Relaxed structures: P-3m1 PtSe2(0001) on P63/mmc Zn(0001)

7 cells of PtSe2(0001) on 13 of Zn(0001), with [1-540] along [7-5-20]; the film is strained by −4.0% and −4.0% in the plane and +6.4% along its normal. The learned potential PET-MAD placed the film on the substrate, for up to three pairs of terminations. DFT then relaxed up to 6 Å on each side of the interface, with the rest of the substrate held and the rest of the film rigid, and the same atoms of each slab alone.

The interface (21 Pt, 42 Se and 65 Zn atoms), relaxed in r2SCAN+rVV10:
128
Lattice="-2.6277 9.1028 0 -6.5694 -6.8271 0 0 0 40.32" pbc="T T F"
Zn -6.577 -3.793 6.988
Zn -3.949 -3.793 6.988
Zn -7.891 -1.517 6.988
Zn -5.263 -1.517 6.988
Zn -2.636 -1.517 6.988
Zn -6.577 0.759 6.988
Zn -3.95 0.759 6.988
Zn -1.322 0.759 6.988
Zn -7.891 3.034 6.988
Zn -5.263 3.034 6.988
Zn -2.636 3.034 6.988
Zn -3.949 5.31 6.988
Zn -2.636 7.586 6.988
Zn -6.574 -5.311 9.366
Zn -5.26 -3.035 9.366
Zn -6.574 -0.759 9.366
Zn -3.947 -0.759 9.366
Zn -1.319 -0.759 9.366
Zn -7.888 1.516 9.366
Zn -5.26 1.516 9.366
Zn -2.633 1.516 9.366
Zn -6.574 3.792 9.366
Zn -3.947 3.792 9.366
Zn -1.319 3.792 9.366
Zn -5.26 6.068 9.366
Zn -2.633 6.068 9.366
Zn -6.569 -3.793 11.662
Zn -3.942 -3.793 11.662
Zn -7.883 -1.517 11.662
Zn -5.255 -1.517 11.662
Zn -2.628 -1.517 11.662
Zn -6.569 0.759 11.662
Zn -3.942 0.759 11.662
Zn -1.314 0.759 11.662
Zn -7.883 3.034 11.662
Zn -5.255 3.034 11.662
Zn -2.628 3.034 11.662
Zn -3.942 5.31 11.662
Zn -2.628 7.586 11.662
Zn -3.968 3.804 13.928
Zn -2.641 6.072 13.943
Zn -6.595 -5.282 13.967
Zn -5.288 -3.016 13.998
Zn -6.587 -0.761 13.982
Zn -3.984 -0.766 13.975
Zn -1.35 -0.759 13.954
Zn -7.901 1.519 13.954
Zn -5.288 1.509 13.954
Zn -2.66 1.522 13.954
Zn -6.604 3.816 13.953
Zn -1.322 3.814 13.969
Zn -5.302 6.079 13.96
Zn -1.308 0.758 16.279
Zn -7.875 3.041 16.295
Zn -5.245 3.036 16.265
Zn -2.613 3.033 16.282
Zn -3.93 5.308 16.257
Zn -2.616 7.582 16.283
Zn -2.62 -1.515 16.387
Zn -6.566 0.764 16.435
Zn -3.941 0.761 16.36
Zn -3.924 -3.795 16.48
Zn -7.876 -1.525 16.483
Zn -6.56 -3.806 16.561
Zn -5.244 -1.513 16.65
Se -6.683 -4.543 19.327
Se -1.639 -0.999 19.307
Se -7.24 1.59 19.312
Se -3.684 1.926 19.313
Se -5.769 4.866 19.323
Se -2.173 5.19 19.324
Se -5.189 -1.324 19.367
Pt -6.503 -6.63 20.695
Pt -5.001 -3.379 20.746
Pt -7.07 -0.448 20.738
Pt -3.492 -0.12 20.729
Pt -5.564 2.796 20.708
Pt -1.997 3.131 20.715
Pt -4.067 6.057 20.711
Se -6.889 -2.513 22.122
Se -3.301 -2.186 22.114
Se -5.371 0.751 22.109
Se -1.798 1.069 22.091
Se -7.445 3.648 22.096
Se -3.879 3.991 22.094
Se -2.384 7.252 22.09
Se -6.684 -4.572 25.085
Se -5.182 -1.321 25.085
Se -1.616 -0.996 25.085
Se -7.247 1.605 25.085
Se -3.681 1.93 25.085
Se -5.745 4.856 25.085
Se -2.179 5.181 25.085
Pt -6.497 -6.631 26.482
Pt -4.995 -3.38 26.482
Pt -7.06 -0.454 26.482
Pt -3.494 -0.129 26.482
Pt -5.559 2.797 26.482
Pt -1.992 3.122 26.482
Pt -4.057 6.048 26.482
Se -6.873 -2.512 27.88
Se -3.307 -2.187 27.88
Se -5.371 0.739 27.88
Se -1.805 1.064 27.88
Se -7.436 3.665 27.88
Se -3.87 3.99 27.88
Se -2.368 7.241 27.88
Se -6.68 -4.572 30.726
Se -5.178 -1.321 30.726
Se -1.612 -0.996 30.726
Se -7.243 1.605 30.726
Se -3.676 1.93 30.726
Se -5.741 4.856 30.726
Se -2.175 5.181 30.726
Pt -6.49 -6.631 32.105
Pt -4.988 -3.38 32.105
Pt -7.053 -0.454 32.105
Pt -3.487 -0.129 32.105
Pt -5.551 2.797 32.105
Pt -1.985 3.122 32.105
Pt -4.05 6.048 32.105
Se -6.865 -2.513 33.508
Se -3.299 -2.188 33.508
Se -5.364 0.738 33.508
Se -1.797 1.063 33.508
Se -7.428 3.664 33.508
Se -3.862 3.989 33.508
Se -2.361 7.24 33.508

The strained slab of P-3m1 PtSe2(0001) alone (21 Pt and 42 Se atoms), relaxed in r2SCAN+rVV10:
63
Lattice="-2.6277 9.1028 0 -6.5694 -6.8271 0 0 0 28" pbc="T T F"
Se -6.69 -4.577 6.949
Se -5.189 -1.326 6.95
Se -1.622 -1 6.949
Se -7.254 1.6 6.949
Se -3.688 1.926 6.95
Se -5.752 4.851 6.949
Se -2.186 5.176 6.949
Pt -6.502 -6.635 8.339
Pt -5.001 -3.385 8.339
Pt -7.066 -0.458 8.339
Pt -3.499 -0.133 8.339
Pt -5.564 2.793 8.339
Pt -1.997 3.117 8.339
Pt -4.063 6.043 8.339
Se -6.878 -2.517 9.71
Se -3.312 -2.192 9.71
Se -5.376 0.734 9.71
Se -1.81 1.059 9.711
Se -7.441 3.66 9.711
Se -3.875 3.985 9.71
Se -2.373 7.236 9.71
Se -6.694 -4.572 12.602
Se -5.192 -1.321 12.602
Se -1.626 -0.996 12.602
Se -7.257 1.605 12.602
Se -3.691 1.93 12.602
Se -5.755 4.856 12.602
Se -2.189 5.181 12.602
Pt -6.507 -6.632 13.999
Pt -5.006 -3.381 13.999
Pt -7.07 -0.455 13.999
Pt -3.504 -0.13 13.999
Pt -5.569 2.796 13.999
Pt -2.002 3.121 13.999
Pt -4.067 6.047 13.999
Se -6.883 -2.513 15.397
Se -3.317 -2.188 15.397
Se -5.382 0.738 15.397
Se -1.815 1.063 15.397
Se -7.446 3.664 15.397
Se -3.88 3.989 15.397
Se -2.378 7.24 15.397
Se -6.69 -4.573 18.242
Se -5.188 -1.322 18.242
Se -1.622 -0.997 18.242
Se -7.253 1.604 18.242
Se -3.687 1.929 18.242
Se -5.751 4.855 18.242
Se -2.185 5.18 18.242
Pt -6.5 -6.632 19.621
Pt -4.998 -3.381 19.621
Pt -7.063 -0.455 19.621
Pt -3.497 -0.13 19.621
Pt -5.562 2.796 19.621
Pt -1.995 3.121 19.621
Pt -4.06 6.047 19.621
Se -6.875 -2.513 21.024
Se -3.309 -2.188 21.024
Se -5.374 0.738 21.024
Se -1.808 1.063 21.024
Se -7.439 3.663 21.024
Se -3.872 3.989 21.024
Se -2.371 7.239 21.024
